Relaxed structures: C2/m CuAl(001) on I4/mcm Ta2Si(101)

4 cells of CuAl(001) on 4 of Ta2Si(101), with [010] along [10-1]; the film is strained by +3.1% and −2.1% in the plane and −0.5% along its normal. The learned potential PET-MAD placed the film on the substrate, for up to three pairs of terminations. DFT then relaxed up to 6 Å on each side of the interface, with the rest of the substrate held and the rest of the film rigid, and the same atoms of each slab alone.

The interface (60 Al, 60 Cu, 24 Si and 48 Ta atoms), relaxed in r2SCAN+rVV10:
192
Lattice="6.2922 4.8667 0 -7.5282 9.7333 0 0 0 40.32" pbc="T T F"
Si 0.521 0.438 6.839
Si -3.243 5.304 6.839
Si 1.785 5.304 6.839
Si -1.979 10.171 6.839
Ta -0.788 4.57 6.92
Ta 4.24 4.57 6.92
Ta -4.553 9.437 6.92
Ta 0.476 9.437 6.92
Ta 1.893 2.671 7.479
Ta -1.871 7.538 7.479
Ta 3.157 7.538 7.479
Ta -0.607 12.405 7.479
Ta -0.689 2.1 8.622
Ta -4.453 6.966 8.622
Ta 0.575 6.966 8.622
Ta -3.189 11.833 8.622
Si 0.666 4.367 9
Si -3.098 9.234 9
Si 1.93 9.234 9
Si -1.834 14.101 9
Ta -1.877 5.046 9.31
Ta 3.151 5.046 9.31
Ta -5.641 9.913 9.31
Ta -0.613 9.913 9.31
Ta 1.891 2.678 10.556
Ta -1.873 7.544 10.556
Ta 3.155 7.544 10.556
Ta -0.609 12.411 10.556
Si -0.616 3.393 10.91
Si -4.38 8.26 10.91
Si 0.648 8.26 10.91
Si -3.116 13.127 10.91
Ta -0.561 0.783 11.279
Ta -4.325 5.65 11.279
Ta 0.703 5.65 11.279
Ta -3.061 10.517 11.279
Ta -1.87 5.039 12.545
Ta -5.634 9.892 12.512
Ta -0.605 9.9 12.547
Ta 3.151 5.046 12.558
Si -5.618 7.285 12.873
Si -0.592 7.29 12.875
Si 4.415 7.292 12.864
Si -4.364 12.168 12.851
Ta 0.634 3.122 13.192
Ta -3.094 7.962 13.189
Ta 1.91 7.98 13.218
Ta -1.836 12.86 13.199
Ta 0.653 5.649 14.512
Ta 5.644 5.668 14.506
Ta -3.081 10.515 14.454
Ta 1.923 10.507 14.519
Si 1.877 1.45 14.754
Si -1.843 6.32 14.868
Si 3.149 6.343 14.916
Si -0.577 11.198 14.862
Ta -1.873 3.728 15.106
Ta 3.181 3.706 15.129
Ta -5.6 8.602 15.128
Ta -0.503 8.589 15.152
Ta 0.588 3.061 16.344
Ta -3.129 8.064 16.268
Ta -1.886 12.881 16.368
Ta 1.877 7.911 16.65
Si 1.924 5.272 16.749
Si -6.852 10.189 16.736
Si -3.13 5.347 16.846
Si -1.827 10.28 16.794
Ta -4.313 10.906 16.89
Ta 4.476 5.94 17.244
Ta -0.538 6.011 17.181
Ta 0.682 10.821 17.19
Cu -1.713 3.663 17.682
Cu -0.774 8.529 17.874
Cu 3.079 3.599 17.967
Al -5.251 8.541 18.063
Cu -3.226 6.972 18.514
Cu 1.123 1.68 18.594
Cu -2.273 11.779 18.644
Cu -3.017 9.395 18.768
Cu 1.847 5.906 18.898
Al 0.337 3.987 19.1
Al -1.361 13.909 19.173
Al 3.566 7.464 19.521
Al 0.968 8.157 19.472
Al -2.109 5.179 19.573
Al -4.348 11.448 19.68
Al -0.825 10.281 19.802
Al 3.673 4.727 20.085
Al -4.618 6.064 20.143
Al -1.781 7.806 20.235
Al -0.383 1.649 20.355
Cu -0.096 6.042 20.678
Cu -5.834 9.929 20.853
Cu -0.133 12.364 21.11
Cu -2.605 12.476 21.122
Cu -3.097 9.935 21.203
Cu -1.045 3.803 21.324
Cu 2.65 8.893 21.267
Cu 2.181 6.379 21.35
Al 0.553 8.172 22.324
Al -2.374 5.804 22.374
Al -4.416 8.226 22.386
Al -4.657 11.759 22.391
Al -1.472 14.241 22.411
Al 1.02 4.492 22.501
Cu 0.382 2.061 22.637
Cu 3.511 4.47 22.563
Al 4.184 6.878 22.619
Cu -1.9 8.195 22.648
Al -1.152 10.58 22.624
Cu 1.35 10.646 22.589
Cu -0.451 6.402 23.794
Cu 2.695 8.835 23.794
Cu -5.788 10.052 23.794
Cu -2.642 12.485 23.794
Cu -1.007 3.851 23.889
Cu 2.139 6.285 23.889
Cu -3.198 9.935 23.889
Cu -0.052 12.368 23.889
Al 0.322 2.16 25.082
Al 3.468 4.593 25.082
Al -1.869 8.243 25.082
Al 1.277 10.676 25.082
Al -2.189 5.39 25.318
Al 0.957 7.823 25.318
Al -4.38 11.473 25.318
Al -1.234 13.906 25.318
Al 0.636 4.968 25.558
Al 3.783 7.401 25.558
Al -4.701 8.618 25.558
Al -1.555 11.051 25.558
Cu 1.968 3.277 26.747
Cu 5.114 5.711 26.747
Cu -3.369 6.927 26.747
Cu -0.223 9.361 26.747
Cu -0.779 6.81 26.845
Cu 2.367 9.243 26.845
Cu -6.116 10.46 26.845
Cu -2.97 12.893 26.845
Al -0.051 2.626 28.078
Al -1.864 4.969 28.141
Cu 0.617 5.013 28.11
Al 3.096 5.06 28.078
Al 1.282 7.403 28.141
Cu 3.763 7.446 28.11
Cu -4.72 8.663 28.11
Al -2.242 8.71 28.078
Al -4.055 11.053 28.141
Cu -1.574 11.096 28.11
Al 0.904 11.143 28.078
Al -0.909 13.486 28.141
Cu 2.014 3.206 29.375
Cu 5.16 5.639 29.375
Cu -0.74 6.766 29.446
Cu -3.324 6.856 29.375
Cu 2.406 9.199 29.446
Cu -0.178 9.289 29.375
Cu -6.077 10.416 29.446
Cu -2.931 12.849 29.446
Al 0.596 5.033 30.607
Al 3.742 7.466 30.607
Al -4.741 8.683 30.607
Al -1.595 11.116 30.607
Al 0.261 2.22 30.876
Al 3.407 4.653 30.876
Al -1.93 8.303 30.876
Al 1.216 10.737 30.876
Al -2.234 5.443 31.119
Al 0.912 7.876 31.119
Al -4.425 11.526 31.119
Al -1.279 13.96 31.119
Cu -0.896 3.72 32.374
Cu 2.25 6.153 32.374
Cu -3.087 9.803 32.374
Cu 0.059 12.236 32.374
Cu 1.641 3.69 32.472
Cu 4.787 6.124 32.472
Cu -3.696 7.34 32.472
Cu -0.55 9.774 32.472
Al 0.13 5.644 33.426
Al 3.277 8.077 33.426
Al -5.207 9.294 33.426
Al -2.061 11.727 33.426
Al 0.596 1.791 33.609
Al 3.742 4.224 33.609
Cu -2.298 5.534 33.579
Al -1.595 7.874 33.609
Cu 0.848 7.968 33.579
Al 1.551 10.308 33.609
Cu -4.49 11.618 33.579
Cu -1.343 14.051 33.579

The strained slab of C2/m CuAl(001) alone (60 Al and 60 Cu atoms), relaxed in r2SCAN+rVV10:
120
Lattice="6.2922 4.8667 0 -7.5282 9.7333 0 0 0 28.8" pbc="T T F"
Cu -0.708 3.482 6.842
Cu 2.438 5.915 6.841
Cu -2.899 9.565 6.841
Cu 0.247 11.998 6.842
Cu 1.835 3.443 6.9
Cu 4.981 5.877 6.9
Cu -3.502 7.093 6.9
Cu -0.356 9.527 6.9
Al -2.144 5.339 7.881
Al 1.002 7.772 7.881
Al -4.335 11.422 7.881
Al -1.189 13.855 7.881
Al 0.544 5.113 7.978
Al 3.689 7.548 7.977
Al -4.794 8.764 7.977
Al -1.647 11.197 7.978
Al 0.444 1.991 8.346
Al 3.59 4.425 8.346
Al -1.747 8.075 8.346
Al 1.399 10.508 8.346
Cu -1.025 3.891 9.645
Cu 2.121 6.324 9.645
Cu -0.478 6.436 9.642
Cu 2.668 8.869 9.643
Cu -3.216 9.974 9.645
Cu -5.815 10.086 9.643
Cu -0.07 12.407 9.645
Cu -2.669 12.52 9.643
Al 2.815 2.181 10.849
Al 5.961 4.614 10.849
Al -2.523 5.831 10.849
Al 0.624 8.264 10.849
Cu 0.336 2.132 10.908
Al 1.005 4.516 10.916
Cu 3.482 4.565 10.908
Al 4.151 6.949 10.916
Al -4.332 8.166 10.916
Cu -1.855 8.215 10.908
Al -1.187 10.599 10.916
Cu 1.291 10.649 10.908
Cu -0.453 6.413 12.174
Cu 2.693 8.846 12.174
Cu -5.79 10.063 12.174
Cu -2.644 12.496 12.174
Cu -1.008 3.862 12.269
Cu 2.138 6.296 12.269
Cu -3.199 9.946 12.269
Cu -0.053 12.379 12.269
Al 0.32 2.171 13.462
Al 3.466 4.604 13.462
Al -1.871 8.254 13.462
Al 1.275 10.687 13.462
Al -2.191 5.401 13.698
Al 0.955 7.834 13.698
Al -4.382 11.484 13.698
Al -1.236 13.917 13.698
Al 0.635 4.979 13.938
Al 3.781 7.412 13.938
Al -4.702 8.629 13.938
Al -1.556 11.062 13.938
Cu 1.967 3.288 15.127
Cu 5.113 5.722 15.127
Cu -3.371 6.938 15.127
Cu -0.225 9.372 15.127
Cu -0.78 6.821 15.224
Cu 2.366 9.254 15.224
Cu -6.117 10.471 15.224
Cu -2.971 12.904 15.224
Al -0.052 2.637 16.458
Al -1.866 4.98 16.521
Cu 0.616 5.024 16.49
Al 3.094 5.071 16.458
Al 1.28 7.414 16.521
Cu 3.762 7.457 16.49
Cu -4.721 8.674 16.49
Al -2.243 8.721 16.458
Al -4.057 11.064 16.521
Cu -1.575 11.107 16.49
Al 0.903 11.154 16.458
Al -0.911 13.497 16.521
Cu 2.012 3.217 17.755
Cu 5.158 5.65 17.755
Cu -0.742 6.777 17.826
Cu -3.325 6.867 17.755
Cu 2.404 9.21 17.826
Cu -0.179 9.3 17.755
Cu -6.079 10.427 17.826
Cu -2.933 12.86 17.826
Al 0.594 5.044 18.987
Al 3.74 7.477 18.987
Al -4.743 8.694 18.987
Al -1.597 11.127 18.987
Al 0.26 2.231 19.255
Al 3.406 4.664 19.255
Al -1.932 8.314 19.255
Al 1.214 10.748 19.255
Al -2.236 5.454 19.499
Al 0.91 7.887 19.499
Al -4.427 11.537 19.499
Al -1.281 13.971 19.499
Cu -0.898 3.731 20.753
Cu 2.248 6.164 20.753
Cu -3.089 9.814 20.753
Cu 0.057 12.247 20.753
Cu 1.639 3.701 20.851
Cu 4.785 6.135 20.851
Cu -3.698 7.351 20.851
Cu -0.552 9.785 20.851
Al 0.129 5.655 21.806
Al 3.275 8.088 21.806
Al -5.208 9.305 21.806
Al -2.062 11.738 21.806
Al 0.594 1.802 21.989
Al 3.74 4.235 21.989
Cu -2.3 5.545 21.958
Al -1.597 7.885 21.989
Cu 0.846 7.979 21.958
Al 1.549 10.319 21.989
Cu -4.491 11.629 21.958
Cu -1.345 14.062 21.958

The interface (60 Al, 60 Cu, 24 Si and 48 Ta atoms), relaxed in r2SCAN+rVV10:
192
Lattice="6.2922 4.8667 0 -7.5282 9.7333 0 0 0 40.32" pbc="T T F"
Si 0.521 0.438 6.782
Si -3.243 5.304 6.782
Si 1.785 5.304 6.782
Si -1.979 10.171 6.782
Ta -0.788 4.57 6.863
Ta 4.24 4.57 6.863
Ta -4.553 9.437 6.863
Ta 0.476 9.437 6.863
Ta 1.893 2.671 7.422
Ta -1.871 7.538 7.422
Ta 3.157 7.538 7.422
Ta -0.607 12.405 7.422
Ta -0.689 2.1 8.565
Ta -4.453 6.966 8.565
Ta 0.575 6.966 8.565
Ta -3.189 11.833 8.565
Si 0.666 4.367 8.943
Si -3.098 9.234 8.943
Si 1.93 9.234 8.943
Si -1.834 14.101 8.943
Ta -1.877 5.046 9.253
Ta 3.151 5.046 9.253
Ta -5.641 9.913 9.253
Ta -0.613 9.913 9.253
Ta 1.891 2.678 10.499
Ta -1.873 7.544 10.499
Ta 3.155 7.544 10.499
Ta -0.609 12.411 10.499
Si -0.616 3.393 10.853
Si -4.38 8.26 10.853
Si 0.648 8.26 10.853
Si -3.116 13.127 10.853
Ta -0.561 0.783 11.222
Ta -4.325 5.65 11.222
Ta 0.703 5.65 11.222
Ta -3.061 10.517 11.222
Ta -1.879 5.043 12.473
Ta 3.166 5.041 12.469
Ta -5.639 9.914 12.489
Ta -0.609 9.901 12.471
Si -1.857 2.432 12.812
Si -5.629 7.287 12.82
Si -0.606 7.295 12.801
Si -4.364 12.174 12.81
Ta 0.666 3.108 13.147
Ta -3.118 7.979 13.143
Ta 1.907 8.007 13.144
Ta -1.852 12.852 13.149
Ta -0.577 0.778 14.449
Ta 0.648 5.652 14.412
Ta -3.151 10.513 14.409
Ta 1.904 10.517 14.488
Si 3.139 6.357 14.739
Si -1.89 6.326 14.765
Si -5.606 11.203 14.809
Si -0.646 11.202 14.774
Ta -1.863 3.74 15.068
Ta 3.284 3.738 15.088
Ta -5.627 8.593 15.072
Ta -0.552 8.572 15.064
Ta 0.634 3.156 16.271
Ta -3.171 7.885 16.413
Ta 1.869 7.971 16.517
Ta -1.835 12.823 16.541
Si -1.936 10.164 16.619
Si 1.988 5.374 16.691
Si 0.682 0.561 16.862
Si -3.115 5.333 16.879
Ta -0.52 5.983 16.906
Ta 4.495 6.107 16.881
Ta 0.622 10.828 16.978
Ta -4.326 11.112 17.121
Cu -0.689 8.472 17.72
Cu -5.459 8.646 17.675
Cu -1.79 3.633 17.793
Cu 3.424 3.954 17.933
Cu 0.967 4.498 18.601
Cu 0.103 2.195 18.659
Cu -1.439 10.707 18.694
Al -2.093 6.839 18.947
Cu -4.364 6.9 18.947
Al 2.612 6.495 18.997
Al -3.382 9.312 19.008
Al 5.481 4.93 19.254
Cu 2.782 9.314 19.344
Cu 0.215 6.794 19.613
Al 0.383 9.318 19.635
Cu -2.797 12.361 19.609
Al -0.262 12.596 19.643
Al 2.345 2.717 19.694
Cu -5.774 10.106 19.661
Al -1.071 4.549 19.91
Cu 4.309 7.184 20.599
Cu 3.59 4.621 20.852
Cu -1.654 8.364 20.887
Cu 0.459 2.133 21.047
Cu 1.087 4.794 20.998
Cu -4.38 8.4 21.011
Cu 1.529 10.776 21.102
Cu -1.208 10.864 21.086
Al 2.886 9.048 22.01
Al -0.388 6.606 22.102
Al -2.602 12.699 22.122
Al 2.475 6.342 22.204
Al -5.734 10.247 22.179
Al -2.962 9.856 22.329
Al -0.69 3.691 22.427
Al 0.24 12.273 22.436
Al 2.141 3.331 22.644
Al 5.218 5.75 22.584
Al -3.148 7.015 22.646
Al 0.004 9.421 22.622
Cu -1.886 5.302 23.812
Cu 1.26 7.735 23.812
Cu -4.077 11.385 23.812
Cu -0.931 13.818 23.812
Cu 0.704 5.184 23.909
Cu 3.851 7.617 23.909
Cu -4.633 8.834 23.909
Cu -1.487 11.267 23.909
Al -0.758 7.084 25.142
Al 2.388 9.517 25.142
Al -6.096 10.734 25.142
Al -2.95 13.167 25.142
Al -0.381 3.344 25.205
Cu 2.1 3.387 25.175
Al 2.765 5.777 25.205
Cu 5.246 5.821 25.175
Cu -3.237 7.037 25.175
Al -2.572 9.427 25.205
Cu -0.091 9.471 25.175
Al 0.574 11.86 25.205
Cu -1.843 5.243 26.44
Cu 1.303 7.677 26.44
Cu -4.034 11.327 26.44
Cu -0.888 13.76 26.44
Cu 0.747 5.126 26.536
Cu 3.893 7.559 26.536
Cu -4.59 8.776 26.536
Cu -1.444 11.209 26.536
Al 2.076 3.434 27.729
Al 5.222 5.868 27.729
Al -3.261 7.084 27.729
Al -0.115 9.518 27.729
Al -0.435 6.664 27.965
Al 2.711 9.098 27.965
Al -5.772 10.314 27.965
Al -2.626 12.748 27.965
Al -0.756 3.809 28.204
Al 2.39 6.242 28.204
Al -2.947 9.892 28.204
Al 0.199 12.326 28.204
Cu 0.578 2.111 29.391
Cu 3.724 4.544 29.391
Cu -1.613 8.194 29.391
Cu 1.533 10.628 29.391
Cu -2.176 5.666 29.452
Cu 0.97 8.099 29.452
Cu -4.367 11.749 29.452
Cu -1.221 14.183 29.452
Cu -0.784 3.867 30.696
Al 1.696 3.914 30.726
Cu 2.362 6.3 30.696
Al 4.842 6.347 30.726
Al -3.641 7.564 30.726
Cu -2.975 9.95 30.696
Al -0.495 9.997 30.726
Cu 0.171 12.384 30.696
Al -0.11 6.247 30.768
Al 3.036 8.681 30.768
Al -5.447 9.897 30.768
Al -2.301 12.331 30.768
Cu 0.601 2.08 32.022
Cu 3.747 4.513 32.022
Cu -1.591 8.163 32.022
Cu 1.555 10.596 32.022
Cu -2.145 5.627 32.073
Cu 1.001 8.061 32.073
Cu -4.336 11.711 32.073
Cu -1.19 14.144 32.073
Al -0.773 3.85 33.23
Al 2.373 6.284 33.23
Al -2.964 9.934 33.23
Al 0.182 12.367 33.23
Al 1.996 3.527 33.639
Al 5.142 5.961 33.639
Al -3.341 7.177 33.639
Al -0.196 9.611 33.639
Al -0.417 6.642 33.65
Al 2.729 9.075 33.65
Al -5.755 10.292 33.65
Al -2.608 12.725 33.65

The strained slab of C2/m CuAl(001) alone (60 Al and 60 Cu atoms), relaxed in r2SCAN+rVV10:
120
Lattice="6.2922 4.8667 0 -7.5282 9.7333 0 0 0 28.8" pbc="T T F"
Cu 0.384 2.348 6.793
Cu 1.12 4.648 6.756
Cu 3.531 4.782 6.793
Cu 4.266 7.082 6.756
Cu -4.218 8.298 6.756
Cu -1.807 8.432 6.793
Cu -1.071 10.731 6.756
Cu 1.339 10.865 6.793
Al 2.519 2.839 7.844
Al -1.041 4.192 7.789
Al 5.665 5.273 7.845
Al -2.818 6.489 7.845
Al 2.105 6.625 7.788
Al 0.328 8.922 7.844
Al -3.232 10.275 7.788
Al -0.086 12.708 7.788
Cu -0.351 6.549 7.981
Cu 2.796 8.982 7.981
Cu -5.688 10.199 7.981
Cu -2.542 12.632 7.981
Cu 0.492 2.21 9.317
Cu 3.637 4.644 9.317
Cu 1.017 4.781 9.256
Cu 4.163 7.214 9.255
Cu -1.699 8.294 9.317
Cu -4.32 8.431 9.256
Cu 1.447 10.727 9.317
Cu -1.174 10.864 9.255
Al -0.395 6.611 10.494
Al 2.752 9.045 10.494
Al -5.732 10.261 10.494
Al -2.586 12.695 10.494
Al -0.729 3.787 10.68
Al 2.417 6.22 10.68
Al -2.92 9.87 10.68
Al 0.226 12.303 10.68
Al 2.14 3.33 10.931
Al 5.286 5.763 10.931
Al -3.197 6.98 10.931
Al -0.051 9.413 10.931
Cu 0.698 5.187 12.249
Cu -1.892 5.304 12.152
Cu 3.845 7.62 12.249
Cu 1.254 7.737 12.152
Cu -4.639 8.837 12.249
Cu -1.493 11.27 12.249
Cu -4.083 11.387 12.152
Cu -0.937 13.821 12.152
Al -0.387 3.346 13.546
Cu 2.094 3.39 13.515
Al 2.759 5.779 13.546
Cu 5.24 5.823 13.515
Cu -3.243 7.04 13.515
Al -0.764 7.086 13.482
Al -2.578 9.429 13.546
Cu -0.097 9.473 13.515
Al 2.382 9.52 13.482
Al -6.102 10.736 13.482
Al 0.568 11.863 13.546
Al -2.956 13.17 13.482
Cu -1.849 5.246 14.781
Cu 1.297 7.679 14.781
Cu -4.04 11.329 14.781
Cu -0.894 13.762 14.781
Cu 0.741 5.128 14.876
Cu 3.887 7.562 14.876
Cu -4.596 8.778 14.876
Cu -1.45 11.212 14.876
Al 2.07 3.437 16.069
Al 5.216 5.87 16.069
Al -3.267 7.087 16.069
Al -0.121 9.52 16.069
Al -0.441 6.667 16.305
Al 2.705 9.1 16.305
Al -5.778 10.317 16.305
Al -2.632 12.75 16.305
Al -0.762 3.812 16.544
Al 2.384 6.245 16.544
Al -2.953 9.895 16.544
Al 0.193 12.328 16.544
Cu 0.572 2.114 17.732
Cu 3.718 4.547 17.732
Cu -1.619 8.197 17.732
Cu 1.527 10.63 17.732
Cu -2.182 5.668 17.793
Cu 0.964 8.102 17.793
Cu -4.373 11.752 17.793
Cu -1.227 14.185 17.793
Cu -0.79 3.87 19.036
Cu 2.356 6.303 19.036
Cu -2.981 9.953 19.036
Cu 0.165 12.386 19.036
Al 1.69 3.917 19.066
Al -0.116 6.25 19.109
Al 4.836 6.35 19.066
Al -3.647 7.567 19.066
Al 3.03 8.683 19.109
Al -5.453 9.9 19.109
Al -0.501 10 19.066
Al -2.307 12.333 19.109
Cu 0.595 2.082 20.362
Cu 3.741 4.515 20.362
Cu -2.151 5.63 20.414
Cu 0.995 8.063 20.414
Cu -1.597 8.165 20.362
Cu 1.549 10.599 20.362
Cu -4.342 11.713 20.414
Cu -1.196 14.147 20.414
Al -0.779 3.853 21.57
Al 2.367 6.286 21.57
Al -2.97 9.936 21.57
Al 0.176 12.37 21.57
Al 1.99 3.53 21.979
Al 5.136 5.963 21.979
Al -0.423 6.644 21.991
Al -3.348 7.18 21.979
Al 2.723 9.077 21.991
Al -0.202 9.613 21.979
Al -5.761 10.294 21.991
Al -2.615 12.727 21.991

The interface (60 Al, 60 Cu, 24 Si and 48 Ta atoms), relaxed in r2SCAN+rVV10:
192
Lattice="6.2922 4.8667 0 -7.5282 9.7333 0 0 0 40.32" pbc="T T F"
Si 0.521 0.438 6.65
Ta -0.788 4.57 6.731
Ta 4.24 4.57 6.731
Si -3.243 5.304 6.65
Si 1.785 5.304 6.65
Ta -4.553 9.437 6.731
Ta 0.476 9.437 6.731
Si -1.979 10.171 6.65
Ta 1.893 2.671 7.29
Ta -1.871 7.538 7.29
Ta 3.157 7.538 7.29
Ta -0.607 12.405 7.29
Ta -0.689 2.1 8.433
Ta -4.453 6.966 8.433
Ta 0.575 6.966 8.433
Ta -3.189 11.833 8.433
Si 0.666 4.367 8.81
Si -3.098 9.234 8.81
Si 1.93 9.234 8.81
Si -1.834 14.101 8.81
Ta -1.877 5.046 9.121
Ta 3.151 5.046 9.121
Ta -5.641 9.913 9.121
Ta -0.613 9.913 9.121
Ta 1.891 2.678 10.367
Ta -1.873 7.544 10.367
Ta 3.155 7.544 10.367
Ta -0.609 12.411 10.367
Si -0.616 3.393 10.72
Si -4.38 8.26 10.72
Si 0.648 8.26 10.72
Si -3.116 13.127 10.72
Ta -0.561 0.783 11.09
Ta -4.325 5.65 11.09
Ta 0.703 5.65 11.09
Ta -3.061 10.517 11.09
Ta -5.639 9.9 12.314
Ta -0.602 9.894 12.34
Ta -1.871 5.038 12.366
Ta 3.158 5.042 12.369
Si -1.856 2.425 12.694
Si -5.625 7.292 12.674
Si -0.591 7.293 12.698
Si -4.366 12.163 12.667
Ta 0.647 3.13 13
Ta -3.101 7.966 12.998
Ta 1.924 7.957 13.021
Ta -1.856 12.862 13.013
Ta -4.343 5.637 14.29
Ta 0.651 5.646 14.331
Ta 5.678 5.64 14.332
Ta -3.098 10.499 14.27
Si 1.867 1.448 14.562
Si -0.611 11.212 14.611
Si -1.837 6.338 14.686
Si 3.171 6.302 14.684
Ta -5.57 8.602 14.922
Ta -1.841 3.722 14.976
Ta 3.202 3.688 14.958
Ta -0.551 8.615 14.99
Ta 0.587 3.051 16.193
Ta 1.868 7.921 16.219
Ta -3.087 8.001 16.267
Ta -1.849 12.873 16.27
Si 1.901 5.238 16.623
Si -3.079 5.325 16.627
Si -1.835 10.285 16.624
Si 0.689 0.532 16.651
Ta 0.751 10.868 16.737
Ta -4.323 11.068 16.693
Ta 4.4 5.896 16.994
Ta -0.595 6.06 17.027
Cu -5.45 8.652 17.631
Al -1.612 3.609 17.856
Al -0.281 8.66 17.973
Al 2.082 3.08 18.44
Al -3.768 6.783 18.628
Cu 2.197 9.061 18.61
Al 1.685 6.58 18.715
Al -0.695 11.898 18.662
Cu -3.101 12.301 18.743
Al -3.487 9.644 18.795
Al -1.605 14.29 18.931
Cu -0.092 2.124 19.39
Cu 0.377 4.665 19.581
Cu -1.878 7.86 19.61
Cu 3.349 4.726 19.686
Cu -2.108 5.171 19.761
Cu 3.711 7.263 19.819
Cu 0.761 10.517 19.929
Cu -5.14 8.276 20.105
Cu -1.85 10.605 20.263
Al -6.195 10.184 21.033
Al 2.309 8.794 21.122
Al 1.678 3.179 21.156
Al -0.626 6.354 21.202
Al -3.011 12.516 21.172
Al 4.918 5.687 21.299
Al -3.604 6.761 21.301
Al -0.521 9.042 21.345
Al -1.059 3.539 21.524
Al 2.091 5.992 21.507
Al -3.473 9.488 21.646
Al -0.293 11.947 21.697
Cu 3.383 4.223 22.806
Cu -2.427 5.222 22.756
Cu 0.746 7.638 22.804
Cu -4.697 11.411 22.77
Cu -1.511 13.823 22.801
Cu 0.277 1.755 22.907
Cu -1.919 7.755 22.939
Cu 1.253 10.2 22.879
Cu -1.115 3.527 24.148
Al -0.447 5.915 24.115
Cu 2.031 5.961 24.148
Al 2.699 8.348 24.115
Al -5.784 9.565 24.115
Cu -3.307 9.611 24.148
Al -2.638 11.998 24.115
Cu -0.16 12.044 24.148
Al 1.364 3.57 24.178
Al 4.511 6.003 24.178
Al -3.973 7.22 24.178
Al -0.827 9.653 24.178
Cu -2.501 5.327 25.414
Cu 0.645 7.761 25.414
Cu -4.693 11.411 25.414
Cu -1.547 13.844 25.414
Cu 0.227 1.781 25.509
Cu 3.373 4.214 25.509
Cu -1.964 7.864 25.509
Cu 1.182 10.297 25.509
Al -1.076 3.492 26.702
Al 2.07 5.925 26.702
Al -3.267 9.575 26.702
Al -0.121 12.009 26.702
Al -0.772 6.333 26.938
Al 2.374 8.766 26.938
Al -6.109 9.983 26.938
Al -2.963 12.416 26.938
Al 1.721 3.091 27.177
Al 4.867 5.524 27.177
Al -3.616 6.741 27.177
Al -0.47 9.174 27.177
Cu 0.419 4.804 28.367
Cu 3.565 7.238 28.367
Cu -4.918 8.454 28.367
Cu -1.772 10.888 28.367
Cu -2.189 4.908 28.464
Cu 0.957 7.341 28.464
Cu -4.38 10.991 28.464
Cu -1.234 13.425 28.464
Al -0.711 3.008 29.699
Cu 1.756 3.065 29.711
Al 2.435 5.441 29.699
Cu 4.902 5.498 29.711
Cu -3.581 6.715 29.711
Al -2.902 9.091 29.699
Cu -0.435 9.148 29.711
Al 0.244 11.524 29.699
Al -1.115 6.776 29.765
Al 2.032 9.209 29.765
Al -6.452 10.426 29.765
Al -3.305 12.859 29.765
Cu -2.21 4.944 30.998
Cu 0.37 4.857 30.959
Cu 3.517 7.29 30.959
Cu 0.936 7.377 30.998
Cu -4.967 8.507 30.959
Cu -1.821 10.94 30.959
Cu -4.401 11.027 30.998
Cu -1.255 13.46 30.998
Al 1.83 2.962 32.256
Al 4.976 5.396 32.256
Al -3.507 6.612 32.256
Al -0.361 9.046 32.256
Al -1.138 3.554 32.6
Al 2.008 5.987 32.6
Al -3.329 9.637 32.6
Al -0.183 12.07 32.6
Al -0.725 6.267 32.746
Al 2.421 8.7 32.746
Al -6.062 9.917 32.746
Al -2.916 12.35 32.746
Cu 0.127 1.917 33.742
Cu 3.273 4.35 33.742
Cu -2.064 8 33.742
Cu 1.082 10.434 33.742
Cu 0.694 4.434 33.819
Cu 3.84 6.868 33.819
Cu -4.644 8.084 33.819
Cu -1.498 10.518 33.819
